Relaxed point defects in Al3GaN4 (Pmn21)

Each is one defect in a periodic cell, named by the atoms that it adds and removes. Nearby atoms may have rearranged, and its site needn't be the most stable one. Unless it was free, the lattice is the bulk crystal's, which may come from another functional.

C in place of one N atom (Al24CGa8N31, charge +1, atomic moments summing to 1.3 μB), relaxed in r2SCAN+rVV10:
64
Lattice="6.2394 5.403 -5.0324 6.2394 -5.403 -5.0324 -6.2394 5.403 -5.0324" pbc="T T T"
N 6.24 4.49 -13.133
Al 4.665 3.589 -12.576
Al 7.804 3.584 -12.574
N 6.234 0.951 -10.685
N 1.595 3.632 -10.728
N 4.641 3.583 -10.687
N 7.836 3.58 -10.685
N 1.594 8.987 -10.681
N 3.112 0.896 -10.608
N 9.357 0.891 -10.612
N 3.124 6.306 -10.619
Al 1.545 1.858 -10.204
Al 4.674 1.807 -10.061
Al 7.797 1.803 -10.066
Al 3.124 4.506 -10.081
Al 1.56 7.21 -10.064
Ga 6.242 4.487 -10.048
N 3.132 -0.984 -8.166
N 9.364 -0.941 -8.183
N -1.512 1.822 -8.171
C 1.6 1.788 -8.182
N 4.707 1.816 -8.165
N 7.76 1.825 -8.174
N 3.128 4.466 -8.186
N -1.529 7.229 -8.164
N 1.522 7.217 -8.172
N 6.235 -0.889 -8.106
N -0.023 4.535 -8.106
N 6.237 4.505 -8.091
Al 7.798 -1.786 -7.578
Al 4.695 -1.818 -7.541
Al -0.082 0.836 -7.491
Ga 3.17 0.818 -7.469
Al 6.244 0.906 -7.544
Ga 9.346 0.896 -7.544
Al -1.565 3.604 -7.54
Al 4.678 3.597 -7.543
Al 7.795 3.598 -7.536
Al 1.549 3.729 -7.545
Al -0.01 6.336 -7.542
Ga 3.122 6.32 -7.541
N 6.229 -4.457 -5.663
N 4.647 -1.825 -5.651
N 6.239 0.959 -5.658
N -1.598 3.586 -5.655
N 1.594 3.578 -5.672
N 4.641 3.579 -5.657
N -0.002 0.945 -5.633
N 3.136 0.874 -5.53
Al 4.676 -3.598 -5.036
Al 3.122 -0.932 -5.012
Ga 6.231 -0.881 -5.041
Al -1.569 1.816 -5.025
Al 1.568 1.799 -5.027
Al 4.689 1.809 -5.019
Al -3.125 4.49 -5.026
Ga -0.015 4.512 -5.031
Al 3.13 4.494 -5.038
Ga 6.239 4.501 -5.037
N 3.115 -0.957 -3.125
N -1.522 1.816 -3.14
N 1.52 1.827 -3.134
Al -0.004 0.905 -2.532
Ga 3.117 0.893 -2.531

C in place of one N atom (Al24CGa8N31, charge +3), loosely relaxed in r2SCAN+rVV10:
64
Lattice="6.2394 5.403 -5.0324 6.2394 -5.403 -5.0324 -6.2394 5.403 -5.0324" pbc="T T T"
N 6.231 4.522 -13.105
Al 4.632 3.624 -12.56
Ga 3.092 6.326 -12.542
Al 7.582 3.462 -12.425
N 3.162 0.985 -10.721
N 6.232 0.983 -10.676
N 1.598 3.639 -10.667
N 4.643 3.628 -10.678
N 1.548 8.986 -10.74
N 9.366 0.924 -10.593
N 7.83 3.602 -10.616
N 3.115 6.338 -10.588
Al 1.59 1.844 -10.318
Al 4.69 1.859 -10.057
Al 1.548 7.231 -10.063
Ga -0.003 9.914 -10.055
Al 7.801 1.795 -10.027
Al 3.129 4.543 -10.048
Ga 6.215 4.546 -10.029
Ga 0.01 4.561 -10.039
C 2.53 -0.351 -8.581
N 9.355 -0.906 -8.154
N -1.506 1.825 -8.151
N 7.732 1.814 -8.16
N 4.657 1.873 -8.154
N 3.124 4.498 -8.156
N 1.514 7.224 -8.16
N -1.497 7.276 -8.191
N 6.22 -0.858 -8.075
N 0.009 4.53 -8.09
N 6.231 4.547 -8.095
N 3.208 -1.113 -7.96
Al -1.513 3.591 -7.573
Al 7.737 3.58 -7.602
Al 7.805 -1.732 -7.546
Al 6.188 0.937 -7.519
Al 4.691 3.666 -7.53
Al 1.568 3.793 -7.462
Al -0.025 6.328 -7.533
Ga 3.123 6.342 -7.511
Al 4.861 -1.896 -7.408
Al -0.112 0.859 -7.449
Ga 2.912 1.444 -7.441
N -1.589 3.609 -5.673
N 6.254 -4.438 -5.612
N 4.654 -1.799 -5.575
N -0.01 0.994 -5.614
N 6.227 0.977 -5.642
N 1.583 3.632 -5.614
N 4.635 3.626 -5.649
Al -3.148 4.55 -5.616
N 3.085 0.948 -5.546
Al 4.679 -3.592 -4.993
Al 3.119 -0.875 -4.999
Al -1.588 1.855 -5.002
Al 1.523 1.865 -4.98
Al 4.691 1.854 -5.039
Al 3.129 4.535 -5.003
Ga -0.036 4.555 -5
N -1.516 1.828 -3.109
N 1.497 1.88 -3.098
N 3.117 -0.924 -3.047
Ga 3.138 0.998 -2.631
Al 0.002 0.914 -2.502

C in place of one N atom (Al24CGa8N31, charge +2, atomic moments summing to 2 μB), loosely relaxed in r2SCAN+rVV10:
64
Lattice="6.2394 5.403 -5.0324 6.2394 -5.403 -5.0324 -6.2394 5.403 -5.0324" pbc="T T T"
N 6.234 4.491 -13.137
Al 4.661 3.584 -12.573
Al 7.795 3.588 -12.572
N 6.24 0.948 -10.689
N 1.593 3.602 -10.691
N 4.643 3.584 -10.688
N 7.833 3.582 -10.69
N 1.593 8.985 -10.686
N 3.134 0.883 -10.618
N 9.358 0.89 -10.613
N 3.119 6.297 -10.616
Al 1.564 1.803 -10.268
Al 4.689 1.809 -10.076
Al 7.799 1.805 -10.072
Al 3.128 4.5 -10.072
Al 1.559 7.209 -10.064
Ga 6.243 4.485 -10.05
N 3.121 -0.963 -8.176
N 9.359 -0.945 -8.167
N -1.536 1.83 -8.178
N 4.726 1.827 -8.177
N 7.761 1.831 -8.179
N 3.131 4.465 -8.178
N -1.526 7.224 -8.175
N 1.524 7.222 -8.173
N 6.236 -0.89 -8.095
C 1.562 1.805 -8.147
N -0.014 4.525 -8.103
N 6.239 4.509 -8.095
Al 7.796 -1.794 -7.569
Al 4.697 -1.816 -7.538
Al -0.141 0.827 -7.489
Ga 3.247 0.82 -7.493
Al 6.261 0.903 -7.538
Ga 9.332 0.891 -7.537
Al -1.567 3.608 -7.539
Al 4.687 3.608 -7.538
Al 7.797 3.603 -7.541
Al 1.561 3.77 -7.49
Al -0.005 6.338 -7.544
Ga 3.12 6.328 -7.537
N 6.224 -4.464 -5.659
N 4.643 -1.819 -5.655
N 6.239 0.951 -5.656
N -1.596 3.583 -5.655
N 4.641 3.583 -5.655
N -0.004 0.947 -5.639
N 3.121 0.889 -5.565
N 1.595 3.587 -5.639
Al 4.669 -3.594 -5.041
Al 3.113 -0.934 -5.023
Ga 6.227 -0.886 -5.036
Al -1.577 1.816 -5.027
Al 1.557 1.806 -5.017
Al 4.694 1.817 -5.028
Al -3.124 4.479 -5.042
Ga -0.022 4.516 -5.021
Al 3.136 4.5 -5.021
Ga 6.239 4.492 -5.038
N 3.117 -0.953 -3.138
N -1.529 1.82 -3.141
N 1.522 1.822 -3.124
Al -0.009 0.904 -2.537
Ga 3.126 0.887 -2.544

C in place of one N atom (Al24CGa8N31, atomic moments summing to 0.6 μB), relaxed in r2SCAN+rVV10:
64
Lattice="6.2394 5.403 -5.0324 6.2394 -5.403 -5.0324 -6.2394 5.403 -5.0324" pbc="T T T"
N 6.239 4.524 -13.124
Al 4.682 3.608 -12.578
Al 7.796 3.608 -12.578
Ga 3.116 6.301 -12.574
N 1.622 3.567 -10.728
N 4.648 3.581 -10.69
N 7.83 3.581 -10.69
N 1.589 8.978 -10.684
N 3.123 0.888 -10.614
N 9.356 0.888 -10.613
N 6.239 0.965 -10.639
N 3.116 6.293 -10.612
Al 1.564 1.808 -10.076
Al 3.122 4.488 -10.074
Ga 6.239 4.509 -10.062
Al 1.553 7.197 -10.06
Ga 0 9.912 -10.057
Al 4.67 1.811 -10.049
Al 7.808 1.811 -10.049
N 3.109 -0.945 -8.176
N 9.368 -0.945 -8.176
N -1.532 1.832 -8.177
N 1.531 1.833 -8.178
N 4.717 1.82 -8.161
N 7.761 1.82 -8.161
N 3.174 4.464 -8.182
N -1.521 7.227 -8.165
N 1.52 7.227 -8.165
N 6.239 -0.9 -8.11
C -0.001 4.498 -8.135
N 6.239 4.515 -8.096
Al 4.674 -1.808 -7.57
Al 7.803 -1.808 -7.57
Al -0.001 0.933 -7.553
Al 6.239 0.898 -7.555
Ga 3.123 0.898 -7.542
Al -1.646 3.615 -7.543
Al 1.645 3.615 -7.543
Al 4.701 3.596 -7.542
Al 7.777 3.596 -7.542
Ga 3.126 6.304 -7.548
Al 0 6.362 -7.475
N 6.239 -4.453 -5.656
N 4.618 -1.836 -5.695
N 6.239 0.933 -5.659
N 0 0.955 -5.661
N 1.613 3.579 -5.65
N 4.65 3.576 -5.651
N 3.123 0.891 -5.58
N -1.613 3.579 -5.65
Ga 6.239 -0.95 -5.064
Al 4.675 -3.595 -5.043
Al 3.117 -0.915 -5.042
Al -1.563 1.801 -5.035
Al 1.563 1.801 -5.035
Al 4.687 1.794 -5.028
Al -3.132 4.492 -5.029
Ga 0 4.499 -5.05
Al 3.132 4.492 -5.029
N 3.065 -0.94 -3.15
N -1.522 1.818 -3.15
N 1.521 1.818 -3.15
Al 0 0.914 -2.519
Ga 3.113 0.901 -2.516

C in place of one N atom (Al60CGa20N79, charge -1), relaxed in r2SCAN+rVV10:
160
Lattice="-12.4787 0 0 -6.2394 -5.403 10.0648 -6.2394 10.806 5.0324" pbc="T T T"
N -9.363 -0.952 1.892
N -3.117 -0.951 1.892
N -12.479 -0.906 1.931
N -14.012 1.826 1.858
N -10.947 1.826 1.858
N -7.764 1.817 1.892
N -4.716 1.817 1.892
N -6.24 -0.894 1.97
Al -12.479 0.91 2.527
Ga -9.374 0.9 2.529
Al -6.24 0.913 2.517
Ga -3.105 0.901 2.529
Al -14.038 3.584 2.524
Al -10.919 3.583 2.524
Al -7.798 3.595 2.513
Al -4.681 3.595 2.513
N -14.088 -1.856 4.408
N -10.87 -1.856 4.408
N -7.837 -1.822 4.407
N -4.643 -1.822 4.407
C -12.478 0.937 4.431
N -6.239 0.95 4.407
N -14.098 3.603 4.413
N -10.859 3.603 4.413
N -7.829 3.586 4.409
N -4.649 3.586 4.408
N -12.478 6.349 4.413
N -6.239 6.357 4.403
N -17.117 8.983 4.396
N -14.075 8.983 4.409
N -10.882 8.983 4.409
N -7.839 8.983 4.396
N -15.631 0.895 4.488
N -9.326 0.895 4.488
N -15.603 6.302 4.483
N -9.354 6.302 4.483
Al -15.585 -0.91 5.027
Ga -12.479 -0.87 5.032
Al -9.373 -0.91 5.027
Ga -6.24 -0.896 5.03
Al -14.044 1.802 5.042
Al -10.913 1.802 5.042
Al -7.792 1.805 5.033
Al -4.686 1.805 5.033
Al -15.606 4.499 5.034
Ga -12.478 4.483 5.03
Al -9.351 4.499 5.034
Ga -6.239 4.51 5.033
Al -17.159 7.212 5.03
Al -14.039 7.203 5.032
Al -10.918 7.204 5.032
Al -7.797 7.212 5.03
Al -15.601 9.893 5.034
Ga -12.479 9.907 5.038
Al -9.356 9.893 5.034
Ga -6.239 9.907 5.024
N -14.003 -3.595 6.927
N -10.954 -3.595 6.927
N -7.764 -3.585 6.918
N -4.716 -3.585 6.918
N -15.598 -0.954 6.925
N -9.361 -0.954 6.925
N -17.203 1.821 6.928
N -7.755 1.821 6.928
N -15.606 4.457 6.929
N -9.353 4.458 6.929
N -17.197 7.223 6.921
N -14.004 7.222 6.925
N -10.955 7.223 6.925
N -7.761 7.223 6.92
N -12.479 -0.924 7.033
N -6.24 -0.893 6.996
N -14.03 1.832 6.956
N -10.928 1.832 6.956
N -18.718 4.513 7
N -12.479 4.507 7.003
Al -17.158 -1.805 7.54
Al -7.801 -1.805 7.54
Al -12.479 0.905 7.498
Al -17.161 3.596 7.549
Al -7.797 3.596 7.549
Al -18.718 6.316 7.549
Al -12.479 6.311 7.543
Al -14.043 9.002 7.549
Al -10.915 9.003 7.549
Al -14.036 -1.813 7.55
Al -10.923 -1.813 7.55
Ga -15.603 0.893 7.554
Ga -9.354 0.894 7.554
Al -6.239 0.908 7.551
Al -14.043 3.599 7.552
Al -10.915 3.599 7.552
Ga -15.604 6.301 7.552
Ga -9.354 6.302 7.552
Al -17.169 9.005 7.557
Al -7.789 9.005 7.557
N -12.479 -4.457 9.443
N -6.239 -4.454 9.426
N -17.123 -1.82 9.43
N -14.082 -1.829 9.446
N -10.876 -1.829 9.446
N -7.835 -1.82 9.43
N -18.718 0.945 9.445
N -12.479 0.946 9.422
N -20.314 3.575 9.442
N -17.121 3.575 9.443
N -14.075 3.583 9.446
N -10.881 3.583 9.446
N -18.718 6.34 9.442
N -12.478 6.353 9.437
N -15.596 -4.518 9.507
N -9.361 -4.518 9.507
N -15.603 0.886 9.523
N -9.355 0.886 9.523
N -15.595 6.284 9.517
N -9.362 6.284 9.517
Al -14.035 1.797 10.05
Al -10.923 1.797 10.05
Al -17.156 -3.6 10.051
Al -14.042 -3.603 10.068
Al -10.915 -3.603 10.068
Al -7.802 -3.6 10.051
Ga -18.719 -0.905 10.069
Al -15.601 -0.917 10.067
Ga -12.479 -0.897 10.051
Al -9.356 -0.917 10.067
Al -20.279 1.798 10.067
Al -17.158 1.797 10.068
Ga -18.718 4.499 10.068
Al -15.598 4.485 10.065
Ga -12.478 4.506 10.063
Al -9.358 4.485 10.065
Al -20.279 7.2 10.066
Al -17.156 7.2 10.066
Al -14.041 7.208 10.059
Al -10.916 7.208 10.059
N -14.002 1.818 11.948
N -10.957 1.818 11.948
N -15.599 -0.953 11.958
N -9.358 -0.952 11.958
N -18.718 -0.899 12.034
N -12.479 -0.893 12.027
N -20.24 1.816 11.96
N -17.198 1.816 11.96
N -21.836 4.445 11.955
N -15.601 4.445 11.955
N -18.718 4.503 12.034
N -12.479 4.51 12.027
Ga -21.841 0.892 12.581
Al -18.719 0.901 12.586
Ga -15.596 0.892 12.582
Al -12.479 0.909 12.572
Al -20.278 3.592 12.583
Al -17.159 3.592 12.583
Al -14.038 3.594 12.573
Al -10.92 3.594 12.573
Ga -21.838 6.293 12.58
Al -18.718 6.309 12.582
Ga -15.598 6.293 12.58
Al -12.479 6.314 12.573
